Relaxed structures from a DFT study of C on N's site in ScAl7N8 (Cm)

They can include metastable forms and reference structures, such as a clean host or a free molecule. Learned potentials proposed many of the starting structures, and made any amorphous part.

A periodic cell (Al28CN31Sc4, charge -1), relaxed in r2SCAN:
64
Lattice="-5.0116 6.3218 5.4805 5.0116 6.3218 -5.4805 -5.0257 6.3218 -5.484" pbc="T T T"
Al 0.029 11.03 -8.203
N -0.631 9.467 -7.409
Al -2.515 9.47 -7.318
Al -2.451 12.642 -7.331
N -0.532 12.642 -7.316
C 2.055 6.321 -5.469
Sc 0.001 9.449 -5.476
Al -4.987 9.495 -5.458
N -3.043 9.478 -5.473
N 2.072 9.514 -5.478
Sc -5.006 12.643 -5.491
N -2.937 12.642 -5.496
Al -4.987 15.789 -5.458
N -3.043 15.807 -5.474
Al 0.071 6.321 -5.448
Al -2.462 11.066 -4.557
Al -2.462 14.218 -4.557
N -0.639 7.799 -4.486
Al -2.517 7.867 -4.543
Al 2.563 7.938 -4.525
N -5.578 8.045 -4.466
N -5.603 10.987 -4.499
N -0.58 11.14 -4.518
N -5.603 14.298 -4.498
N -5.577 17.239 -4.467
N -3.082 11.036 -2.763
Al 0.038 11.076 -2.754
N -3.083 14.248 -2.764
N -3.082 4.726 -2.712
N 1.93 4.73 -2.701
Al 0.019 4.757 -2.743
Al -4.982 7.932 -2.723
N -3.081 7.914 -2.712
Al 0.019 7.882 -2.743
N 1.93 7.91 -2.7
Al -4.992 11.057 -2.734
Al -4.992 14.226 -2.734
N -0.599 12.642 -2.005
N -0.626 6.32 -1.934
N -5.642 9.495 -1.928
Al -2.498 12.643 -1.874
Al -2.443 3.15 -1.824
N -0.525 3.153 -1.827
Al -2.51 6.32 -1.84
Al -7.527 9.491 -1.838
Al -2.443 9.491 -1.824
N -0.525 9.487 -1.828
Al -7.494 12.642 -1.809
N -5.579 12.642 -1.826
Al -4.989 6.32 0.016
N -3.037 6.32 0.014
N -2.94 9.448 0.003
Sc -5.01 9.514 0.005
N -8.072 12.642 -0.006
Sc -0.179 12.641 -0.002
Al -2.458 4.739 0.942
Al -2.458 7.901 0.942
Al -7.529 11.095 0.937
N -5.592 7.821 0.962
Al -2.448 11.025 0.956
N -5.651 11.164 0.995
N -3.071 4.752 2.75
Al -4.974 7.887 2.726
N -3.071 7.889 2.749

A periodic cell (Al28CN31Sc4, charge +1, atomic moments summing to 1.2 μB), relaxed in r2SCAN:
64
Lattice="-5.0116 6.3218 5.4805 5.0116 6.3218 -5.4805 -5.0257 6.3218 -5.484" pbc="T T T"
Al 0.037 11.047 -8.193
N -0.638 9.481 -7.419
Al -2.521 9.463 -7.309
Al -2.446 12.642 -7.294
N -0.531 12.642 -7.306
Al -4.988 9.489 -5.47
N -3.041 9.471 -5.468
Sc -0.009 9.476 -5.487
N 2.068 9.466 -5.479
N -2.951 12.642 -5.481
Al -4.988 15.795 -5.47
N -3.041 15.813 -5.467
Al -2.47 11.065 -4.563
Al -2.47 14.219 -4.563
N -0.595 7.804 -4.491
Al -2.495 7.891 -4.532
N -5.578 8 -4.484
N -5.619 10.965 -4.51
N -0.589 11.149 -4.503
N -5.619 14.32 -4.51
N -5.578 17.284 -4.483
Al 2.6 8 -4.427
Al -5.001 11.031 -2.756
N -3.095 11.025 -2.767
Al -5.001 14.253 -2.757
N -3.095 14.259 -2.767
N -3.074 4.726 -2.718
N 1.93 4.741 -2.683
Al 0.021 4.759 -2.722
Al -4.975 7.915 -2.713
N -3.074 7.914 -2.718
Al 0.021 7.881 -2.722
N 1.93 7.901 -2.683
Al 0.024 11.067 -2.745
Al -2.526 12.642 -1.991
N -0.638 12.642 -1.956
N -0.626 6.32 -1.935
N -5.649 9.481 -1.938
N -5.566 12.642 -1.86
Al -2.438 3.152 -1.833
N -0.528 3.153 -1.826
Al -2.506 6.32 -1.838
Al -7.533 9.499 -1.828
Al -2.438 9.488 -1.833
N -0.528 9.487 -1.827
Al -7.489 12.642 -1.848
Al -4.988 6.32 0.024
N -3.037 6.32 0.012
Sc 0.001 6.32 -0.001
Sc -5.02 9.486 -0.007
N -2.943 9.496 0.001
N -7.968 12.642 -0.008
Al -5.147 12.642 -0.013
C -2.97 12.642 -0.031
Sc -0.013 12.642 -0.009
Al -2.467 4.736 0.942
Al -2.467 7.905 0.942
Al -7.506 11.071 0.949
N -5.6 7.813 0.978
N -5.606 11.158 0.99
Al -2.411 10.962 1.053
N -3.082 4.753 2.749
Al -4.988 7.895 2.735
N -3.082 7.887 2.749

A periodic cell (Al28CN31Sc4, charge +3), relaxed in r2SCAN:
64
Lattice="-5.0116 6.3218 5.4805 5.0116 6.3218 -5.4805 -5.0257 6.3218 -5.484" pbc="T T T"
Al 0.007 11.052 -8.086
N -0.632 9.45 -7.395
Al -2.504 9.409 -7.252
Al -2.413 12.644 -7.263
N -0.527 12.662 -7.281
Al -2.524 15.808 -7.314
Al -0.746 6.486 -5.604
Sc 0.011 9.519 -5.468
N 2.094 9.459 -5.507
N -2.988 12.65 -5.474
N -3.053 15.761 -5.49
N -3.102 9.481 -5.446
Al -2.461 14.197 -4.554
N -0.699 7.915 -4.491
N -5.596 7.988 -4.494
N -5.634 10.959 -4.503
Al -2.497 11.089 -4.542
N -0.618 11.197 -4.502
N -5.628 14.305 -4.517
N -5.312 17.295 -4.504
Al -2.55 7.999 -4.446
Al 2.612 8.077 -4.426
Al 0.011 7.885 -2.774
Al -5.017 11.041 -2.753
Al -4.996 14.254 -2.774
N -3.095 4.716 -2.678
Al 0.259 4.804 -2.692
Al -4.995 7.924 -2.677
N -3.111 7.907 -2.682
N 1.929 7.869 -2.728
N -3.116 11.03 -2.711
Al -0.043 11.074 -2.743
N -3.092 14.255 -2.749
N 2.113 4.697 -2.623
N -0.603 6.286 -2.031
Al -7.533 12.603 -1.988
N -5.649 12.662 -1.955
Al -2.418 3.159 -1.854
N -0.5 3.221 -1.912
Al -2.495 6.308 -1.854
N -5.645 9.499 -1.881
Al -2.619 12.651 -1.901
N -0.719 12.667 -1.911
Al -2.454 9.472 -1.81
N -0.549 9.466 -1.85
Sc 0.061 0.09 -0.071
Al 0.013 9.383 -0.057
Al 0.008 3.197 -0.008
N -3.023 6.298 0
Sc -0.034 6.307 -0.027
Al -4.976 6.359 0.03
N -2.892 9.44 0.03
Sc -4.969 9.611 0.036
N -7.774 12.583 0.013
C -3.388 12.185 0.186
N -4.538 11.689 0.7
Al -2.477 4.728 0.928
N -5.583 7.891 0.944
Al -2.477 7.858 0.945
Al -8.175 10.984 0.974
Al -2.221 10.841 1.108
N -3.14 4.711 2.729
Al -5.023 7.905 2.714
N -3.127 7.872 2.758

A periodic cell (Al28CN31Sc4, charge +3, atomic moments summing to 1.1 μB), relaxed in r2SCAN:
64
Lattice="-5.0116 6.3218 5.4805 5.0116 6.3218 -5.4805 -5.0257 6.3218 -5.484" pbc="T T T"
Al -0.017 11.055 -8.093
N -0.634 9.449 -7.397
Al -2.504 9.409 -7.258
Al -2.416 12.656 -7.26
N -0.532 12.663 -7.281
Al -2.524 15.8 -7.319
Sc -4.949 6.419 -5.556
Al -0.745 6.486 -5.573
N 2.096 9.441 -5.5
N -3.116 9.473 -5.456
Sc 0.019 9.52 -5.472
N -2.991 12.645 -5.473
N -3.057 15.761 -5.483
C 1.659 6.088 -5.257
Al -2.499 11.078 -4.554
Al -2.458 14.193 -4.553
N -0.699 7.923 -4.477
N -5.627 7.972 -4.501
Al 2.539 7.963 -4.457
N -5.632 10.96 -4.498
N -0.618 11.191 -4.505
N -5.626 14.306 -4.508
N -5.357 17.31 -4.515
Al -2.549 8.004 -4.441
Al 0.015 7.891 -2.759
Al -5.01 11.04 -2.751
Al -4.99 14.247 -2.764
N -3.115 4.712 -2.678
Al 0.25 4.828 -2.672
Al -5.014 7.925 -2.693
N -3.125 7.905 -2.686
N 1.924 7.877 -2.696
N -3.109 11.019 -2.727
Al -0.026 11.067 -2.749
N -3.082 14.233 -2.732
N 2.108 4.704 -2.648
N -0.619 6.295 -2.019
Al -7.519 12.598 -1.986
N -0.504 3.229 -1.923
N -5.643 9.501 -1.88
Al -2.553 12.614 -1.942
N -5.632 12.658 -1.927
N -0.679 12.666 -1.925
Al -2.426 3.156 -1.845
Al -2.512 6.308 -1.848
Al -2.456 9.464 -1.817
N -0.552 9.47 -1.845
Al 0.007 9.389 -0.053
Al -0.016 3.185 0.003
N -3.023 6.289 0.007
Sc -0.038 6.308 -0.017
Al -4.976 6.355 0.03
N -2.898 9.431 0.021
Sc -4.972 9.617 0.022
N -7.752 12.574 0.024
N -4.446 11.713 0.679
Al -2.477 4.704 0.929
N -5.58 7.893 0.94
Al -2.477 7.854 0.943
Al -8.169 10.981 0.978
Al -2.26 10.824 1.075
N -3.13 4.71 2.733
Al -5.01 7.912 2.705
N -3.117 7.869 2.759

A periodic cell (Al28CN31Sc4, atomic moments summing to 0.6 μB), relaxed in r2SCAN:
64
Lattice="-5.0116 6.3218 5.4805 5.0116 6.3218 -5.4805 -5.0257 6.3218 -5.484" pbc="T T T"
Al 0.033 11.039 -8.204
N -0.636 9.477 -7.414
Al -2.521 9.469 -7.318
Al -2.446 12.642 -7.318
N -0.528 12.642 -7.311
Sc 4.952 6.32 -5.465
Al -4.984 9.492 -5.463
N -3.034 9.475 -5.471
Sc -0.002 9.478 -5.482
N 2.067 9.514 -5.481
Sc -5.017 12.642 -5.492
N -2.945 12.642 -5.489
Al -4.984 15.791 -5.463
N -3.034 15.809 -5.471
C 2.069 6.32 -5.438
Al -2.468 11.067 -4.556
Al -2.468 14.217 -4.555
N -0.593 7.798 -4.5
Al -2.491 7.883 -4.54
N -5.575 8.024 -4.48
Al 2.575 7.978 -4.498
N -5.612 10.977 -4.507
N -0.588 11.152 -4.496
N -5.612 14.307 -4.506
N -5.574 17.26 -4.48
Al -5.001 11.036 -2.751
N -3.096 11.029 -2.761
Al -5.001 14.247 -2.75
N -3.096 14.254 -2.761
N -3.073 4.729 -2.724
N 1.933 4.735 -2.7
Al 0.026 4.758 -2.734
Al -4.979 7.923 -2.724
N -3.074 7.911 -2.724
Al 0.026 7.882 -2.734
N 1.933 7.906 -2.699
Al 0.017 11.076 -2.733
N -0.625 6.32 -1.94
N -5.647 9.485 -1.934
N -5.569 12.642 -1.854
Al -2.56 12.641 -1.919
N -0.659 12.642 -1.943
Al -2.444 3.158 -1.827
N -0.529 3.157 -1.826
Al -2.508 6.32 -1.839
Al -7.532 9.493 -1.837
Al -2.444 9.482 -1.827
N -0.529 9.483 -1.826
Al -7.491 12.642 -1.83
Al -4.988 6.32 0.024
N -3.039 6.32 0.012
N -2.945 9.448 0
Sc -5.014 9.485 -0.002
N -8.001 12.642 -0.005
Al -5.043 12.643 -0.019
Al -2.468 4.743 0.94
Al -2.468 7.897 0.94
Al -7.502 11.079 0.941
N -5.6 7.81 0.984
Al -2.435 10.983 0.982
N -5.604 11.165 0.98
Al -4.995 7.886 2.747
N -3.085 4.758 2.753
N -3.085 7.883 2.753

A periodic cell (Al28CN31Sc4, charge +2, atomic moments summing to 0.6 μB), relaxed in r2SCAN:
64
Lattice="-5.0116 6.3218 5.4805 5.0116 6.3218 -5.4805 -5.0257 6.3218 -5.484" pbc="T T T"
Al -0.022 11.047 -8.097
N -0.632 9.442 -7.388
Al -2.506 9.415 -7.257
Al -2.412 12.655 -7.261
N -0.526 12.667 -7.281
Al -2.524 15.798 -7.325
Al -0.652 6.468 -5.574
N 2.104 9.439 -5.499
Sc 0.028 9.515 -5.469
N -2.982 12.649 -5.469
N -3.061 15.758 -5.491
N -3.112 9.475 -5.45
N -0.695 7.922 -4.482
Al 2.522 7.908 -4.49
N -5.629 7.979 -4.504
Al -2.544 7.983 -4.46
N -5.631 10.961 -4.502
Al -2.498 11.082 -4.542
N -0.615 11.194 -4.505
Al -2.456 14.199 -4.546
N -5.622 14.292 -4.512
N -5.334 17.293 -4.505
Al 0.016 7.89 -2.764
Al -5.011 11.041 -2.754
Al -4.99 14.248 -2.768
N -3.113 4.717 -2.676
Al 0.267 4.84 -2.739
Al -5.013 7.93 -2.701
N -3.12 7.905 -2.693
N 1.925 7.875 -2.707
N -3.112 11.028 -2.721
Al -0.037 11.08 -2.743
N -3.088 14.246 -2.741
N 2.126 4.709 -2.62
N -0.615 6.295 -2.022
Al -7.521 12.605 -1.959
N -0.499 3.24 -1.929
N -5.644 9.503 -1.889
Al -2.624 12.634 -1.86
N -5.637 12.659 -1.942
N -0.712 12.67 -1.919
Al -2.422 3.16 -1.849
Al -2.505 6.308 -1.849
Al -2.456 9.47 -1.817
N -0.551 9.473 -1.848
Sc 0.041 0.084 -0.064
Al -0.017 3.185 -0.007
N -3.022 6.29 0.01
Sc -0.029 6.301 -0.03
Al -4.974 6.363 0.032
N -2.874 9.433 0.023
Al -0.005 9.389 -0.045
Sc -4.949 9.628 0.023
N -7.773 12.579 0.021
C -3.32 12.38 0.203
N -4.494 11.642 0.721
Al -2.476 4.701 0.932
N -5.579 7.896 0.944
Al -2.473 7.86 0.949
Al -8.177 10.983 0.973
Al -2.293 10.904 1.061
N -3.134 4.718 2.739
Al -5.023 7.912 2.713
N -3.122 7.869 2.763

A periodic cell (Al28CN31Sc4, charge +2, atomic moments summing to 1.8 μB), relaxed in r2SCAN:
64
Lattice="-5.0116 6.3218 5.4805 5.0116 6.3218 -5.4805 -5.0257 6.3218 -5.484" pbc="T T T"
Al 0.038 11.053 -8.188
N -0.64 9.486 -7.423
Al -2.519 9.462 -7.305
Al -2.437 12.642 -7.302
N -0.528 12.642 -7.304
Al -0.258 6.32 -5.465
C 2.002 6.32 -5.466
Al -4.985 9.499 -5.477
N -3.046 9.475 -5.47
Sc -0.015 9.482 -5.489
N 2.063 9.502 -5.488
N -2.956 12.641 -5.49
Al -4.984 15.785 -5.477
N -3.045 15.809 -5.469
Al -2.469 11.067 -4.573
Al -2.47 14.216 -4.574
N -0.611 7.823 -4.485
Al -2.505 7.904 -4.522
N -5.583 7.998 -4.49
N -5.614 10.964 -4.502
N -0.592 11.149 -4.495
N -5.614 14.32 -4.502
N -5.583 17.286 -4.489
Al 2.619 8.103 -4.425
N -3.09 11.034 -2.751
N -3.09 14.25 -2.751
N -3.077 4.722 -2.716
N 1.933 4.745 -2.71
Al 0.02 4.762 -2.727
Al -4.974 7.909 -2.708
N -3.077 7.918 -2.715
Al 0.019 7.878 -2.727
N 1.933 7.896 -2.71
Al -5.001 11.029 -2.748
Al 0.034 11.054 -2.745
Al -5.001 14.255 -2.748
Al -2.464 12.642 -2.066
N -0.623 6.32 -1.937
N -5.652 9.476 -1.943
Al -7.489 12.642 -1.853
N -0.623 12.642 -1.949
Al -2.431 3.161 -1.832
N -0.522 3.161 -1.827
Al -2.505 6.32 -1.843
Al -7.53 9.5 -1.824
Al -2.429 9.48 -1.833
N -0.521 9.479 -1.827
N -5.552 12.642 -1.844
Al -4.992 6.32 0.03
N -3.041 6.32 0.005
Sc -0.003 6.32 -0.001
Sc -5.026 9.48 -0.008
N -2.949 9.46 -0.008
Sc -10.026 12.642 -0.009
N -7.946 12.643 -0.007
Al -2.464 4.759 0.943
Al -2.464 7.881 0.943
N -5.604 7.812 0.985
Al -7.517 11.06 0.958
N -5.622 11.139 0.995
Al -2.394 10.859 1.056
Al -4.978 7.909 2.735
N -3.078 4.752 2.751
N -3.078 7.888 2.751

A periodic cell (Al28CN31Sc4, charge +5), relaxed in r2SCAN:
64
Lattice="-5.0116 6.3218 5.4805 5.0116 6.3218 -5.4805 -5.0257 6.3218 -5.484" pbc="T T T"
Al 0.023 11.066 -8.152
N -0.664 9.485 -7.402
Al -2.543 9.463 -7.26
Al -2.423 12.631 -7.267
N -0.53 12.642 -7.266
Al -2.516 15.8 -7.241
C 1.941 7.715 -6.627
N 2.024 8.804 -5.835
Sc -4.894 6.299 -5.459
N -2.78 6.32 -5.459
Al -0.686 6.316 -5.459
Al -4.949 9.476 -5.455
Sc -0.05 9.457 -5.477
Sc -5.006 12.607 -5.476
Al -4.979 15.769 -5.463
N -3.042 9.479 -5.44
N -2.947 12.62 -5.445
Al -0.006 12.636 -5.426
N -3.053 15.781 -5.408
Al -2.449 14.187 -4.604
N -0.621 7.839 -4.459
N -5.516 7.96 -4.466
N -5.687 10.897 -4.492
Al -2.449 11.044 -4.548
N -0.565 11.126 -4.473
N -5.602 14.293 -4.493
N -5.556 17.3 -4.479
Al -2.505 7.958 -4.448
Al 2.755 8.097 -4.259
N -3.095 4.771 -2.697
Al 0.074 4.797 -2.734
N 1.959 4.755 -2.685
N -3.071 7.914 -2.67
Al 0.017 7.873 -2.709
N 1.932 7.885 -2.676
Al -5.009 10.996 -2.707
N -3.099 10.979 -2.74
Al 0.036 11.018 -2.72
Al -5.163 14.23 -2.722
Al -4.944 7.9 -2.649
N -3.096 14.269 -2.547
Al -2.36 12.451 -2.016
Al -2.293 3.333 -1.949
N -0.611 6.315 -1.911
N -5.664 9.456 -1.903
Al -7.515 12.65 -1.859
N -5.597 12.616 -1.858
N -0.56 12.61 -1.895
N -0.469 3.178 -1.812
Al -2.486 6.347 -1.821
Al -2.412 9.447 -1.801
N -0.512 9.466 -1.799
N -3.058 6.323 0.026
Sc -5.01 9.478 0.026
N -2.929 9.468 0.016
Al -2.463 7.896 0.943
N -5.627 7.802 1.039
Al -7.504 11.012 0.997
N -5.62 11.123 1.025
Al -2.404 5.03 1.137
Al -2.304 10.698 1.182
N -3.091 4.724 2.798
Al -4.959 7.885 2.761
N -3.066 7.89 2.757

A periodic cell (Al28CN31Sc4, charge +4, atomic moments summing to 0.6 μB), relaxed in r2SCAN:
64
Lattice="-5.0116 6.3218 5.4805 5.0116 6.3218 -5.4805 -5.0257 6.3218 -5.484" pbc="T T T"
Al 0.044 11.07 -8.136
N -0.698 9.532 -7.395
Al -2.555 9.487 -7.273
Al -2.449 12.643 -7.294
N -0.545 12.643 -7.279
Al -2.555 15.799 -7.273
Al -4.979 9.505 -5.48
N -3.062 9.498 -5.46
Sc -0.016 9.482 -5.481
N 2.059 9.467 -5.49
N -2.965 12.643 -5.48
Al -4.979 15.781 -5.48
N -3.062 15.788 -5.46
Al -0.721 6.321 -5.416
Sc -4.827 6.321 -5.313
Al -2.48 11.084 -4.557
Al -2.48 14.202 -4.557
N -0.612 7.853 -4.462
N -5.524 8.001 -4.459
Al -2.488 8.004 -4.463
N -5.676 10.951 -4.534
N -0.601 11.161 -4.454
N -5.676 14.335 -4.533
N -5.524 17.285 -4.459
Al 2.713 8.222 -4.344
Al -5.093 10.883 -2.814
N -3.196 10.965 -2.795
Al 0.057 10.98 -2.766
N -3.195 14.32 -2.795
Al -5.093 14.403 -2.813
N -3.084 4.729 -2.691
Al 0.023 4.774 -2.722
N 1.929 4.756 -2.721
Al -4.968 7.894 -2.655
N -3.084 7.914 -2.691
Al 0.023 7.868 -2.722
N 1.929 7.886 -2.722
Al -3.39 12.643 -2.095
N -0.622 6.321 -1.925
N -5.71 9.432 -1.914
Al -7.466 12.643 -1.917
Al -2.445 3.154 -1.83
N -0.53 3.151 -1.818
Al -2.5 6.321 -1.828
Al -2.445 9.489 -1.829
N -0.53 9.491 -1.818
N -5.371 12.643 -1.838
N -0.635 12.643 -1.808
C -1.695 12.644 -1.096
Al -5.012 6.321 0.041
N -3.075 6.321 0.004
Sc -0.013 6.321 0.006
Sc -5.028 9.481 -0.001
N -2.953 9.497 -0.009
N -7.72 12.643 -0.016
Al -2.505 4.764 0.903
Al -2.505 7.878 0.903
N -5.613 7.803 1.027
Al -7.499 10.96 1.017
N -5.623 11.11 1.018
Al -2.298 10.742 1.137
Al -4.954 7.985 2.715
N -3.075 4.761 2.757
N -3.074 7.881 2.758

A periodic cell (Al28CN31Sc4, charge -1), relaxed in r2SCAN:
64
Lattice="-5.0116 6.3218 5.4805 5.0116 6.3218 -5.4805 -5.0257 6.3218 -5.484" pbc="T T T"
Al -0.001 11.051 -8.225
N -0.639 9.487 -7.416
Al -2.518 9.476 -7.332
Al -2.509 12.645 -7.324
N -0.566 12.645 -7.32
N 1.975 6.323 -5.471
Al -5.005 9.488 -5.473
N -3.047 9.484 -5.474
Sc -0.003 9.492 -5.488
N 2.068 9.487 -5.498
N -2.918 12.645 -5.478
Al -0.013 12.645 -5.468
Al -5.004 15.801 -5.472
N -3.046 15.806 -5.474
Al 0.017 6.324 -5.445
Sc -4.999 12.644 -5.42
Al 2.555 7.925 -4.552
N -0.588 7.828 -4.512
Al -2.469 7.889 -4.532
N -5.604 7.989 -4.513
N -5.625 10.941 -4.477
Al -2.47 11.075 -4.543
N -0.595 11.154 -4.495
Al -2.47 14.214 -4.543
N -5.625 14.348 -4.478
N -5.605 17.3 -4.513
N 1.964 4.725 -2.753
N 1.963 7.92 -2.753
N -3.113 4.724 -2.734
Al 0.041 4.757 -2.723
Al -5.012 7.916 -2.744
N -3.112 7.923 -2.735
Al 0.041 7.889 -2.722
Al -4.995 11.037 -2.735
N -3.086 11.049 -2.73
Al 0.029 11.093 -2.743
N -3.087 14.241 -2.731
Al -4.995 14.253 -2.735
C -0.582 6.323 -1.872
Al -7.529 9.492 -1.852
N -5.65 9.482 -1.936
N -0.637 12.644 -1.946
N -0.522 3.125 -1.841
Al -2.436 3.173 -1.841
Al -2.491 6.323 -1.826
Al -2.436 9.473 -1.841
N -0.522 9.521 -1.84
Al -7.452 12.645 -1.833
N -5.537 12.645 -1.829
Al -2.519 12.645 -1.85
N -3.091 6.322 0.031
Sc -5.015 9.476 -0.008
N -2.943 9.48 -0.018
N -7.959 12.645 -0.008
Al -2.469 4.736 0.931
Al -2.47 7.908 0.93
Al -2.457 11.042 0.928
Al -7.481 11.079 0.949
N -5.607 7.814 0.986
N -5.6 11.14 0.968
Al -4.984 7.874 2.737
N -3.075 4.765 2.753
N -3.076 7.882 2.753
Sc -5.007 6.322 5.467

A periodic cell (Al28CN31Sc4, charge +1), relaxed in r2SCAN:
64
Lattice="-5.0116 6.3218 5.4805 5.0116 6.3218 -5.4805 -5.0257 6.3218 -5.484" pbc="T T T"
Al -0.051 11.003 -8.222
N -0.613 9.408 -7.442
Al -2.453 9.393 -7.301
Al -2.44 12.641 -7.309
N -0.532 12.633 -7.299
Sc -5.032 6.337 -5.476
N -2.952 6.335 -5.46
N -3.044 9.491 -5.475
N 2.101 9.486 -5.476
Sc 0.033 9.573 -5.531
N -3.031 12.651 -5.513
Al -4.955 15.789 -5.464
N 1.983 6.319 -5.438
Al 0.05 6.435 -5.413
Al -4.982 9.457 -5.414
N -2.971 15.843 -5.441
N -0.584 7.941 -4.556
N -5.59 14.265 -4.552
Al -2.47 7.926 -4.532
Al 2.569 7.929 -4.526
N -5.572 11.011 -4.516
Al -2.494 11.094 -4.549
N -0.602 11.208 -4.499
Al -2.485 14.193 -4.546
N -5.593 17.273 -4.527
N -5.602 7.997 -4.448
N -0.658 5.159 -4.063
Al 0.071 7.941 -2.827
Al -4.974 14.183 -2.764
N -3.188 4.662 -2.694
N 2.07 4.678 -2.709
Al -5.001 7.934 -2.691
N -3.11 7.924 -2.731
N 1.967 7.903 -2.718
N -3.072 11.038 -2.726
Al -4.966 11.052 -2.732
Al 0.02 11.058 -2.738
N -3.071 14.2 -2.734
Al 0.252 4.491 -2.566
C -0.69 6.119 -2.432
Al -2.641 6.279 -1.907
N -5.619 9.509 -1.866
N -0.626 12.601 -1.928
N -0.512 3.022 -1.776
Al -2.446 3.125 -1.827
N -0.529 9.445 -1.813
Al -7.506 9.494 -1.836
Al -2.473 9.468 -1.813
Al -7.453 12.615 -1.81
N -5.535 12.608 -1.771
Al -2.508 12.62 -1.837
Sc -0.1 6.298 -0.202
N -2.993 6.321 -0.016
Al -4.967 6.354 0.014
N -3.033 9.492 0.02
Sc -5.119 9.632 0.104
Al -2.441 4.731 0.946
Al -2.467 7.917 0.932
Al -2.435 11.034 0.933
N -5.585 7.857 0.964
Al -7.575 11.127 1.037
Al -4.968 7.805 2.743
N -3.06 7.844 2.749
N -3.071 4.741 2.753

A periodic cell (Al28CN31Sc4, charge +1, atomic moments summing to 1.3 μB), relaxed in r2SCAN:
64
Lattice="-5.0116 6.3218 5.4805 5.0116 6.3218 -5.4805 -5.0257 6.3218 -5.484" pbc="T T T"
Al -0.011 11.029 -8.223
N -0.632 9.464 -7.42
Al -2.501 9.461 -7.316
Al -2.435 12.645 -7.308
N -0.52 12.644 -7.303
Sc -5.022 6.323 -5.484
N -2.948 6.323 -5.475
Al 0.041 6.324 -5.463
N 1.984 6.323 -5.462
Al -4.976 9.488 -5.452
N -3.029 9.483 -5.466
Sc -0.02 9.489 -5.49
N 2.056 9.49 -5.482
N -2.987 12.645 -5.497
Al -4.975 15.802 -5.452
N -3.028 15.806 -5.467
Al 2.567 7.924 -4.558
N -0.59 7.8 -4.474
Al -2.488 7.888 -4.525
N -5.601 8.005 -4.508
N -5.6 10.993 -4.507
Al -2.483 11.083 -4.539
N -0.599 11.155 -4.492
Al -2.483 14.206 -4.539
N -5.6 14.297 -4.508
N -5.602 17.284 -4.508
Al 0.129 4.65 -2.782
Al 0.132 7.996 -2.783
N -3.124 4.707 -2.731
N 1.989 4.739 -2.731
Al -5.021 7.937 -2.742
N -3.122 7.937 -2.73
N 1.992 7.908 -2.731
Al -4.983 11.059 -2.738
N -3.08 11.054 -2.727
Al 0.032 11.098 -2.738
Al -4.984 14.231 -2.738
N -3.08 14.235 -2.727
C -0.735 6.325 -2.089
N -5.642 9.503 -1.94
N -0.631 12.645 -1.932
Al -2.456 3.162 -1.829
N -0.523 3.16 -1.818
Al -2.698 6.321 -1.829
Al -7.511 9.506 -1.836
Al -2.455 9.483 -1.829
N -0.522 9.485 -1.817
Al -7.457 12.645 -1.822
N -5.541 12.645 -1.817
Al -2.515 12.645 -1.845
Al -5.003 6.323 0.04
N -3.058 6.323 0.038
Sc -0.039 6.323 -0.043
Sc -5.032 9.48 -0.01
N -2.956 9.478 -0.001
Al -2.469 4.73 0.95
Al -2.445 11.044 0.923
N -5.61 7.813 0.988
Al -2.47 7.916 0.95
Al -7.5 11.081 0.956
N -5.602 11.17 1.007
Al -4.98 7.87 2.743
N -3.076 4.759 2.759
N -3.077 7.887 2.759

A periodic cell (Al28CN31Sc4, charge +3), relaxed in r2SCAN:
64
Lattice="-5.0116 6.3218 5.4805 5.0116 6.3218 -5.4805 -5.0257 6.3218 -5.484" pbc="T T T"
Al -0.032 10.992 -8.154
Al -2.473 9.415 -7.284
N -0.611 9.416 -7.334
Al 2.517 9.455 -7.266
Al -2.406 12.635 -7.255
N -0.51 12.635 -7.279
N -3.006 6.313 -5.462
Sc 4.957 6.314 -5.456
N -3.043 12.636 -5.48
N 2.035 6.312 -5.44
Sc -0.101 9.377 -5.383
N 1.988 9.449 -5.437
Al -4.947 9.481 -5.409
N -2.987 9.459 -5.435
Al -4.951 15.786 -5.409
N -2.99 15.811 -5.436
Al -2.619 7.859 -4.476
Al 2.593 7.925 -4.521
N -5.585 8.018 -4.458
N -5.588 10.992 -4.489
Al -2.476 11.089 -4.524
N -0.563 11.137 -4.506
Al -2.476 14.182 -4.524
N -5.588 14.272 -4.49
N -5.584 17.251 -4.46
N -0.656 5.095 -4.236
N -0.656 7.533 -4.242
C -0.999 6.314 -3.373
N -3.165 4.645 -2.691
Al 0.214 4.595 -2.661
N 2.027 4.727 -2.682
N 2.028 7.899 -2.684
Al -5.042 7.957 -2.673
N -3.165 7.98 -2.69
Al 0.212 8.025 -2.663
Al -4.962 11.057 -2.722
N -3.063 11.054 -2.712
Al 0.042 11.092 -2.727
Al -4.964 14.211 -2.722
N -3.065 14.215 -2.713
Al -2.708 6.313 -2.014
N -5.623 9.532 -1.854
Al -2.481 12.635 -1.856
N -0.613 12.634 -1.928
N -0.533 3.17 -1.77
Al -7.486 9.532 -1.804
Al -2.494 9.492 -1.785
N -0.531 9.455 -1.772
Al -7.474 12.635 -1.803
N -5.539 12.633 -1.777
N -2.902 6.314 -0.072
Sc -0.116 6.309 -0.067
Al -4.852 12.634 -0.051
Al -4.927 6.314 0.018
N -3.027 9.499 0.043
Sc -5.117 9.574 0.099
Al -2.469 4.704 0.944
Al -2.47 7.923 0.944
N -5.574 7.811 0.976
Al -2.419 11.02 0.961
Al -7.63 11.089 1.004
N -3.068 4.753 2.76
Al -4.97 7.854 2.756
N -3.069 7.873 2.76
